Relaxed structures: amorphous Si24Ga17Se59

A learned potential made each cell by melting and quenching, and DFT then relaxed it at 0 K.

A cell of the glass, with its volume free (Ga16Se57Si23), relaxed in r2SCAN+rVV10:
96
Lattice="13.8173 0 0 0 13.8173 0 0 0 13.8173" pbc="T T T"
Se 10.764 1.169 0.333
Se 7.371 2.809 0.376
Se 13.02 4.227 0.48
Ga 5.511 5.027 0.679
Se 7.541 10.073 0.786
Se 10.768 11.318 0.763
Se 4.483 7.638 0.926
Se 0.744 11.506 0.972
Ga 9.524 2.818 1.657
Si 10.92 7.223 1.686
Se 13.21 7.548 1.701
Se 6.387 13.383 1.679
Si 3.073 3.097 2.035
Se 2.465 0.868 2.064
Si 10.337 5.008 2.392
Ga 6.5 1.82 2.526
Si 13.343 3.631 2.702
Ga 5.999 7.97 2.763
Se 1.57 4.411 3.257
Se 4.663 10.262 3.265
Se 12.86 1.471 3.388
Se 10.205 8.583 3.365
Se 4.863 3.286 3.473
Se 8.345 5.213 3.577
Se 8.647 1.611 3.692
Si 1.16 0.923 3.91
Ga 8.112 7.664 3.979
Se 11.948 4.824 4.053
Se 4.342 6.766 4.503
Se 7.945 11.056 4.514
Se 1.192 12.602 4.73
Se 1.551 9.125 4.813
Si 3.806 8.959 4.996
Si 5.743 11.314 5.05
Se 5.359 13.542 4.97
Se 11.29 12.056 5.287
Ga 8.59 3.425 5.361
Se 2.219 2.08 5.746
Ga 3.223 13.597 5.899
Ga 5.975 6.103 6.236
Se 7.586 7.833 6.332
Se 12.326 8.191 6.339
Si 9.226 11.808 6.293
Se 6.613 3.859 6.591
Se 1.271 5.766 6.616
Si 0.77 8.001 6.66
Se 4.75 10.1 6.746
Se 10.378 2.868 6.843
Si 11.835 10.404 6.822
Ga 9.443 6 7.189
Ga 0.498 13.059 7.173
Se 8.023 13.47 7.217
Si 1.023 1.521 7.754
Se 9.791 10.195 7.808
Se 13.548 11.057 8.126
Se 2.96 12.789 8.109
Ga 9.502 1.207 8.283
Se 13.385 3.154 8.403
Se 4.738 6.388 8.371
Si 2.413 6.35 8.515
Se 4.64 2.185 8.701
Se 1.706 8.52 8.684
Se 11.476 0.09 9.22
Si 2.649 0.983 9.398
Se 9.02 6.36 9.742
Ga 4.48 4.443 9.856
Se 5.889 12.27 10.093
Ga 6.094 0.866 10.189
Si 12.47 1.991 10.15
Se 2.192 5.02 10.323
Se 8.265 1.88 10.377
Se 6.104 8.412 11.028
Se 9.115 10.548 11.123
Se 11.154 3.558 11.19
Si 7.386 6.504 11.208
Ga 10.609 12.462 11.318
Se 2.144 12.367 11.377
Se 12.817 11.571 11.458
Se 6.058 4.633 11.603
Si 4.392 12.538 11.761
Se 13.802 1.381 11.911
Se 11.921 7.391 11.909
Ga 9.095 0.277 12.214
Se 4.983 0.912 12.447
Se 1.58 8.593 12.543
Si 12.173 2.563 12.988
Si 2.074 10.777 13.069
Se 8.381 6.298 13.336
Ga 5.923 8.892 13.314
Si 9.393 9.952 13.268
Si 10.152 7.747 13.351
Si 13.245 8.502 13.42
Si 7.08 0.543 13.593
Si 12.73 10.769 13.553
Se 4.344 11.045 13.564
Se 3.287 3.819 13.8

A cell of the glass, with its volume free (Ga18Se61Si25), relaxed in r2SCAN+rVV10:
104
Lattice="14.4062 0 0 0 14.4062 0 0 0 14.4062" pbc="T T T"
Se 1.8 0.456 0.163
Se 12.012 1.13 0.156
Se 8.131 6.813 0.161
Ga 13.96 13.962 0.178
Si 6.739 3.268 0.305
Se 0.82 10.363 0.421
Si 7.763 14.319 0.47
Se 8.649 2.012 0.632
Se 0.842 6.619 0.563
Se 11.576 8.451 0.82
Ga 10.475 6.283 1.023
Ga 3.1 10.679 1.18
Se 4.322 8.613 1.442
Se 7.782 10.143 1.691
Se 13.728 3.341 2.127
Se 5.871 4.26 2.172
Si 0.073 5.474 2.325
Si 7.535 5.815 2.269
Si 0.344 11.428 2.378
Se 13.512 13.277 2.419
Se 6.769 13.812 2.473
Se 9.583 5.032 2.844
Si 6.047 9.153 2.808
Si 12.026 8.672 3.004
Se 2.431 11.596 3.313
Se 10.279 12.476 3.341
Ga 1.695 8.582 3.432
Se 12.633 6.451 3.541
Si 8.963 10.604 3.612
Se 6.709 7.233 3.876
Se 13.562 10.083 3.913
Si 8.563 13.9 3.935
Se 1.478 5.246 4.103
Se 10.177 8.765 4.327
Se 9.389 1.601 4.391
Se 5.345 10.424 4.603
Ga 13.865 5.313 5.413
Si 7.417 10.907 5.399
Se 12.217 3.561 5.667
Se 7.014 4.164 5.928
Si 7.761 13.163 5.988
Si 7.97 2.135 6.116
Se 2.191 8.96 6.116
Se 0.746 12.633 6.131
Se 6.37 0.515 6.528
Se 1.453 2.654 6.911
Se 12.355 0.326 7.064
Se 3.667 5.515 7.086
Se 8.075 9.531 7.111
Se 11.701 10.256 7.093
Ga 13.546 2.329 7.38
Ga 1.638 10.857 7.405
Se 0.131 6.248 7.548
Se 9.298 13.119 7.651
Ga 10.999 4.106 7.763
Si 1.774 4.611 7.923
Si 13.857 13.252 7.88
Ga 2.899 7.741 8.044
Si 9.688 10.884 7.96
Se 9.168 2.51 8.175
Se 5.118 8.722 8.15
Ga 7.363 4.283 8.338
Se 10.909 6.4 8.284
Se 3.561 11.979 8.621
Si 12.911 11.277 8.744
Se 7.77 6.451 9.322
Se 0.337 10.052 9.273
Se 0.673 0.089 9.412
Se 5.583 2.974 9.424
Ga 12.9 5.716 9.36
Se 12.634 3.292 9.485
Ga 4.429 5.103 9.592
Si 5.651 7.156 9.731
Si 2.326 13.168 10.137
Se 2.106 4.588 10.22
Se 9.516 10.59 10.226
Ga 1.863 7.232 10.288
Ga 4.437 10.269 10.397
Si 11.589 11.449 10.661
Se 7.593 0.175 10.945
Se 13.847 7.092 11.143
Se 11.9 13.679 11.059
Se 3.735 0.111 11.312
Ga 6.73 2.345 11.574
Se 8.538 3.982 11.777
Si 5.046 8.094 11.805
Se 1.545 11.882 11.917
Ga 10.161 1.116 12.32
Si 5.726 11.574 12.299
Se 2.758 8.055 12.358
Se 12.419 10.398 12.469
Ga 13.367 12.58 12.718
Se 0.162 3.336 12.798
Se 5.176 5.89 12.845
Si 7.344 13.305 12.841
Se 6.552 9.489 12.925
Ga 14.013 5.635 13.119
Si 2.749 13.478 13.114
Si 7.234 5.03 13.297
Se 5.189 2.215 13.451
Se 11.637 4.937 13.692
Se 9.407 12.967 13.953
Se 4.43 12.351 14.29
Si 12.993 3.121 14.397

A cell of the glass, with its volume free (Ga16Se57Si23), relaxed in r2SCAN+rVV10:
96
Lattice="13.8095 0 0 0 13.8095 0 0 0 13.8095" pbc="T T T"
Se 9.106 5.907 0.204
Si 13.625 9.399 0.154
Se 8.016 9.912 0.33
Se 1.415 5.494 0.897
Se 12.149 7.854 1.098
Se 13.713 2.214 1.272
Se 3.787 2.704 1.29
Ga 8.065 7.724 1.281
Si 2.594 11.849 1.403
Si 8.989 13.743 1.58
Se 4.917 11.239 1.724
Ga 4.397 8.813 1.79
Se 10.307 1.774 1.851
Se 6.788 0.38 2.019
Si 1.694 3.446 1.952
Si 1.097 10.131 2.028
Se 5.955 7.018 2.316
Se 2.324 13.597 2.842
Se 11.653 4.607 2.897
Ga 0.06 6.504 3.045
Se 2.392 8.473 2.997
Se 7.502 3.907 3.053
Se 9.965 12.352 3.132
Se 13.281 10.892 3.403
Se 9.537 7.929 3.465
Si 10.592 0.639 3.825
Si 7.098 1.765 3.807
Se 1.687 3.667 4.205
Si 10.364 5.901 4.323
Ga 0.52 12.846 4.283
Ga 7.246 7.737 4.385
Se 6.779 10.03 4.545
Ga 13.096 3.525 4.553
Se 12.694 0.994 4.728
Se 5.219 1.803 5.037
Si 8.454 4.672 4.983
Ga 4.302 5.749 5.16
Si 8.826 1.207 5.264
Se 4.315 12.029 5.507
Se 13.391 8.053 5.93
Se 7.083 6.137 6.123
Si 11.819 6.401 6.119
Si 5.428 10.287 6.367
Ga 2.821 0.581 6.478
Se 9.032 3.115 6.538
Se 10.919 10.851 6.523
Ga 5.83 13.729 6.455
Se 3.913 8.542 6.634
Se 8.177 13.283 6.565
Se 12.696 4.418 6.747
Ga 8.85 9.35 6.661
Se 0.834 12.422 6.732
Se 3.999 4.092 7.112
Si 12.008 9.165 7.413
Se 1.031 2.123 7.938
Se 10.592 7.284 7.867
Se 11.464 0.592 8.034
Si 13.68 0.149 8.164
Se 6.674 10.519 8.269
Se 4.662 0.154 8.614
Si 3.848 8.305 8.917
Si 3.336 4.957 9.02
Se 2.086 6.893 9.224
Se 13.279 9.544 9.282
Ga 5.1 11.8 9.602
Se 3.039 10.361 9.735
Ga 1.965 3.201 9.834
Se 7.048 4.362 9.892
Ga 12.707 6.843 9.866
Se 5.803 7.577 9.859
Si 11.609 13.485 10.135
Se 7.979 0.811 10.156
Se 10.147 11.765 10.232
Se 0.061 13.074 10.25
Si 5.11 5.446 10.431
Ga 11.714 10.149 11.099
Si 6.883 2.515 11.198
Se 10.506 8.019 11.344
Se 4.714 1.764 11.518
Se 11.384 1.314 11.732
Se 6.158 12.063 11.814
Si 9.169 0.945 12.119
Se 1.499 2.613 12.104
Ga 2.612 10.045 12.163
Se 11.894 4.857 12.278
Se 1.005 8.282 12.389
Se 4.472 5.348 12.663
Si 3.653 3.237 12.879
Se 2.36 12.289 12.995
Se 8.117 2.715 13.106
Se 4.533 8.725 13.07
Se 12.446 11.131 13.145
Si 11.028 6.788 13.192
Se 9.122 12.818 13.338
Si 5.922 10.524 13.431
Ga 13.671 4.062 13.573

A cell of the glass, with its volume free (Ga18Se61Si25), relaxed in r2SCAN+rVV10:
104
Lattice="14.1746 0 0 0 14.1746 0 0 0 14.1746" pbc="T T T"
Se 0.095 1.7 0.123
Se 11.206 11.166 0.138
Ga 10.532 8.218 0.192
Se 13.438 5.156 0.271
Se 8.011 13.253 0.449
Se 2.85 4.443 0.511
Si 5.104 4.359 0.625
Si 10.324 13.231 0.591
Se 5.561 10.98 0.992
Se 3.381 0.506 1.234
Se 5.96 6.45 1.151
Se 0.479 12.33 1.244
Si 13.224 3.22 1.492
Se 2.595 9.091 1.508
Si 1.152 0.302 1.628
Se 13.08 8.504 1.608
Se 10.984 2.78 1.813
Se 5.972 2.74 1.962
Si 7.39 11.816 2.104
Si 13.513 6.379 2.22
Se 8.763 8.165 2.499
Ga 11.312 11.289 2.614
Si 4.16 10.254 2.673
Se 11.033 13.67 2.688
Si 2.547 4.194 2.772
Ga 0.699 9.45 2.94
Si 9.126 10.377 3.001
Si 0.52 3.073 3.325
Se 8.544 4.7 3.434
Ga 4.12 13.814 3.367
Si 4.493 3.19 3.646
Ga 1.272 6.071 3.663
Se 0.5 0.807 3.78
Si 10.596 3.723 3.884
Ga 12.191 5.468 4.031
Se 5.339 8.854 3.999
Se 6.602 12.922 4.002
Se 13.295 11.06 4.107
Se 3.118 11.753 4.077
Se 5.096 5.06 4.863
Ga 9.115 7.879 4.851
Se 4.263 1.394 4.995
Se 1.178 8.22 5.044
Ga 6.339 10.695 5.112
Se 0.017 4.36 5.203
Se 10.695 1.931 5.319
Se 8.808 10.352 5.333
Si 7.316 4.877 5.354
Ga 13.048 9.04 5.413
Se 11.414 7.283 5.55
Se 7.675 6.847 6.426
Se 7.396 3.116 6.784
Si 9.622 2.791 7.126
Se 1.659 12.226 7.247
Se 5.325 10.008 7.301
Se 8.991 13.177 7.611
Se 12.583 13.353 7.685
Se 5.285 13.691 7.73
Se 12.628 9.753 7.753
Se 10.446 4.829 7.86
Se 2.259 1.573 8.1
Se 2.836 5.57 8.39
Ga 3.549 11.314 8.408
Ga 10.928 11.752 8.438
Si 0.357 10.854 8.515
Se 13.25 2.421 8.558
Se 9.13 9.535 8.631
Si 9.65 1.013 8.675
Se 13.565 6.076 9.011
Se 1.964 9.21 8.954
Si 4.198 0.952 9.09
Si 11.903 0.7 9.247
Si 2.914 3.464 9.226
Ga 6.772 9.806 9.246
Ga 7.151 13.479 9.247
Si 12.175 4.274 9.253
Se 5.11 2.975 9.533
Si 1.377 5.672 10.174
Se 8.095 1.188 10.337
Se 8.522 6.271 10.293
Se 5.515 8.073 10.388
Ga 13.607 11.499 10.603
Si 4.227 12.029 10.631
Ga 9.75 8.717 10.777
Se 11.147 11.631 10.847
Se 6.579 11.694 10.825
Se 1.579 3.602 11.082
Se 4.01 0.043 11.206
Se 11.364 3.819 11.364
Ga 1.851 9.127 11.368
Se 0.345 13.59 11.511
Ga 12.024 13.981 11.494
Se 11.64 7.537 11.591
Si 10.216 5.749 11.778
Si 7.188 7.501 11.789
Se 2.072 6.864 11.984
Se 3.313 10.876 12.439
Se 14.023 9.955 12.455
Se 8.327 9.289 12.641
Se 5.976 4.032 12.713
Se 10.72 0.7 13.224
Ga 1.07 11.967 13.178
Si 7.063 5.889 13.44
Se 9.328 5.476 13.882

A cell of the glass, with its volume free (Ga16Se57Si23), relaxed in r2SCAN+rVV10:
96
Lattice="13.8531 0 0 0 13.8531 0 0 0 13.8531" pbc="T T T"
Se 12.752 5.331 0.257
Ga 2.894 7.211 0.255
Ga 0.821 10.982 0.478
Se 6.002 2.631 0.64
Se 3.048 9.942 0.757
Se 13.152 9.193 0.911
Se 6.168 12.439 0.878
Ga 4.81 0.636 1.229
Se 2.368 3.701 1.314
Si 4.506 4.396 1.271
Ga 1.056 5.819 1.251
Se 9.451 4.943 1.641
Se 0.498 13.066 1.596
Se 12.542 2.39 2.149
Si 11.696 4.51 2.081
Se 10.029 8.844 2.364
Se 9.6 12.766 2.638
Se 6.263 9.174 2.721
Si 5.949 11.409 2.977
Si 9.948 6.68 3.09
Se 3.344 7.719 3.171
Se 5.382 4.459 3.429
Se 4.031 0.694 3.468
Ga 1.02 6.789 3.491
Si 8.267 8.992 3.839
Si 0.474 12.573 3.805
Se 11.885 5.808 3.94
Se 8.568 2.442 4.032
Si 7.828 12.3 4.051
Si 4.096 12.358 4.148
Si 12.428 1.424 4.233
Se 2.153 11.101 4.327
Si 4.028 5.988 4.399
Si 11.009 13.347 4.38
Se 8.407 6.894 4.744
Se 12.435 11.559 4.696
Se 0.68 0.752 4.825
Ga 7.368 0.593 5.036
Se 2.019 5.026 5.248
Se 0.21 8.244 5.283
Se 8.414 10.575 5.478
Si 9.776 2.263 5.923
Se 11.945 2.9 5.888
Se 5.398 6.758 6.079
Se 4.728 12.367 6.368
Se 9.795 13.805 6.377
Si 1.529 6.951 6.54
Si 5.552 0.637 6.633
Se 3.83 2.196 6.758
Se 8.79 3.592 7.441
Si 3.656 7.379 7.382
Se 3.682 9.519 8.198
Se 0.786 2.681 8.329
Se 10.265 7.948 8.394
Se 0.321 6.822 8.478
Se 6.647 0.577 8.611
Ga 6.127 3.49 8.62
Si 2.841 1.956 8.846
Se 3.85 5.787 9.017
Se 8.193 10.931 9.417
Se 11.897 11.107 9.489
Ga 9.652 2.905 9.6
Se 11.666 4.384 9.596
Se 2.777 13.578 9.564
Se 10.455 0.715 9.784
Si 10.098 9.681 9.848
Si 1.913 6.363 10.064
Ga 10.999 6.647 10.272
Si 4.277 8.909 10.306
Ga 13.777 3.402 10.448
Ga 5.086 0.648 10.456
Se 4.026 2.805 10.626
Se 6.24 7.812 10.565
Se 7.812 3.753 10.965
Si 7.075 9.905 11.088
Se 4.98 11.02 11.11
Se 12.927 7.528 11.413
Se 2.429 8.207 11.458
Ga 1.37 0.038 11.627
Se 1.414 4.848 11.629
Si 12.373 11.204 11.703
Se 9.174 6.768 11.883
Se 0.833 11.517 11.852
Se 6.824 13.731 11.881
Ga 11.059 0.726 12.046
Si 9.873 8.91 12.138
Se 13.545 1.672 12.205
Ga 7.715 1.95 12.513
Ga 10.435 4.345 12.69
Si 12.117 9.15 12.739
Se 8.104 10.013 13.104
Se 11.205 12.474 13.115
Se 3.309 13.821 13.197
Ga 4.232 11.608 13.445
Se 9.709 1.761 13.789
Se 5.061 6.122 13.773

A cell of the glass, with its volume free (Ga18Se61Si25), relaxed in r2SCAN+rVV10:
104
Lattice="14.1903 0 0 0 14.1903 0 0 0 14.1903" pbc="T T T"
Ga 10.031 7.694 0.264
Se 8.889 5.522 0.729
Si 0.749 11.043 0.791
Se 2.749 9.993 0.939
Se 13.914 0.807 1.069
Ga 4.569 0.918 1.106
Se 6.37 13.112 1.119
Si 1.332 13.285 1.082
Si 11.84 11.855 1.212
Se 9.643 11.275 1.407
Se 10.001 1.023 1.553
Si 2.785 4.987 1.915
Si 11.993 14.09 1.945
Se 4.914 5.665 2.34
Se 12.345 3.865 2.414
Se 13.348 10.532 2.358
Ga 10.532 5.347 2.526
Se 11.073 7.76 2.57
Ga 4.535 11.479 2.644
Se 1.117 6.405 2.776
Se 7.048 8.708 2.834
Se 2.774 13.561 2.771
Se 2.706 2.958 3.046
Se 6.705 2.143 3.135
Ga 4.992 3.726 3.755
Si 13.79 4.974 3.77
Ga 8.978 7.642 3.838
Se 12.011 0.481 4.182
Se 8.268 13.25 4.221
Se 8.803 5.206 4.257
Se 2.605 9.944 4.385
Si 7.188 0.963 5.021
Ga 1.254 3.704 4.981
Si 6.747 9.104 5.025
Si 10.395 13.365 5.12
Se 10.985 11.172 5.172
Se 5.99 11.127 5.744
Si 13.063 5.534 5.927
Se 0.249 12.665 5.935
Se 5.232 0.244 6.042
Se 5.067 7.771 5.991
Se 8.747 8.723 5.995
Se 4.895 4.115 6.126
Si 4.134 9.871 6.079
Si 1.37 10.684 6.137
Se 1.86 1.658 6.213
Ga 10.091 5.266 6.344
Se 13.842 9.23 6.301
Se 11.887 3.635 6.389
Se 11.565 7.148 6.438
Se 8.629 1.996 6.474
Si 12.789 11.222 6.594
Si 4.147 2.12 6.803
Se 1.069 5.676 6.775
Si 9.747 0.075 7.158
Se 2.921 10.64 7.821
Se 8.161 5.299 7.864
Ga 7.06 7.924 8.124
Se 8.551 12.789 8.374
Ga 1.608 1.862 8.662
Se 11.234 1.06 8.756
Se 12.198 11.25 8.796
Se 3.947 2.156 9.063
Ga 1.059 5.599 9.334
Se 0.988 13.786 9.434
Ga 12.754 13.408 9.539
Se 0.046 3.347 9.711
Si 9.286 5.933 9.734
Se 11.295 4.849 9.765
Se 10.064 8.107 9.773
Ga 9.142 0.323 9.92
Se 13.892 7.591 9.923
Se 7.598 2.115 10.041
Se 4.987 6.883 10.073
Si 11.87 6.917 10.536
Se 6.967 9.975 10.623
Ga 2.914 5.925 10.935
Se 3.182 9.911 11.188
Si 5.126 8.757 11.346
Se 8.031 5.527 11.547
Se 5.539 13.675 11.574
Ga 0.826 0.355 11.818
Si 7.17 0.98 11.934
Ga 1.052 2.766 11.946
Se 10.675 10.608 11.978
Se 12.607 13.742 12.02
Se 3.374 3.703 12.207
Se 9.087 13.808 12.312
Se 11.053 2.806 12.545
Ga 9.977 4.937 12.798
Se 11.771 6.636 12.916
Si 7.141 10.262 12.905
Se 0.048 10.41 12.875
Se 2.343 7.046 13.021
Si 12.373 11.651 13.078
Ga 3.662 11.152 13.179
Se 2.518 13.538 13.275
Si 5.835 12.172 13.362
Si 9.54 1.565 13.603
Se 5.775 8.513 13.562
Se 0.095 4.049 13.684
Si 9.342 9.922 13.745
Se 7.374 2.351 13.755
Si 2.173 4.944 13.816
